Relaxed structures: RuAl(110) on C-ended W2C(110) (ζ-Fe2N structure)

The metal film is strained to fit the substrate, and the learned potential PET-MAD placed it. DFT then relaxed the substrate's upper half and the film's two nearest planes, with the rest of the film rigid.

The substrate's slab alone (12 C and 24 W atoms), relaxed in r2SCAN+rVV10:
36
Lattice="0 -5.1952 0 7.6788 0 0 0 0 29.3318" pbc="T T F"
C 3.2 -4.058 5.502
C 7.039 -3.735 5.5
W 5.256 -4.722 5.756
W 1.415 -3.071 5.757
W 6.268 -2.126 6.525
W 2.428 -0.471 6.526
W 0.01 -4.768 7.279
W 3.85 -3.025 7.279
W 1.103 -2.272 8.242
W 4.942 -0.327 8.243
C 3.019 -1.313 8.284
C 6.859 -1.285 8.284
W 2.243 -4.761 9.183
W 6.082 -3.032 9.182
W 3.537 -2.176 10.085
W 7.377 -0.422 10.085
W 4.704 -4.753 11.029
C 2.792 -3.893 11.03
C 6.632 -3.9 11.029
W 0.864 -3.04 11.029
W 5.869 -2.195 12.014
C 0.124 -1.329 11.959
C 3.963 -1.269 11.959
W 2.03 -0.403 12.014
W 7.102 -4.774 12.895
W 3.263 -3.019 12.896
W 0.534 -2.229 13.842
W 4.374 -0.369 13.842
W 1.723 -4.731 14.611
W 5.562 -3.062 14.611
C 3.64 -3.89 14.906
C 7.479 -3.904 14.906
W 3.026 -2.02 15.45
W 6.865 -0.578 15.45
C 4.967 -1.386 15.754
C 1.128 -1.213 15.754

The strained film alone (12 Al and 12 Ru atoms), relaxed in r2SCAN+rVV10:
24
Lattice="0 -5.1952 0 7.6788 0 0 0 0 29.3318" pbc="T T F"
Al 5.246 -4.541 18.101
Ru 2.686 -3.676 18.084
Al 0.127 -2.809 18.101
Ru 5.246 -1.944 18.084
Al 2.686 -1.078 18.101
Ru 0.127 -0.212 18.084
Al 1.407 -4.542 20.123
Ru 6.526 -3.676 20.133
Al 3.967 -2.811 20.123
Ru 1.407 -1.945 20.133
Al 6.526 -1.079 20.123
Ru 3.967 -0.213 20.133
Al 5.246 -4.542 22.171
Ru 2.686 -3.676 22.171
Al 0.127 -2.81 22.171
Ru 5.246 -1.945 22.171
Al 2.687 -1.079 22.171
Ru 0.127 -0.213 22.171
Al 1.407 -4.542 24.276
Ru 6.526 -3.676 24.276
Al 3.966 -2.81 24.276
Ru 1.407 -1.945 24.276
Al 6.526 -1.079 24.276
Ru 3.966 -0.213 24.276
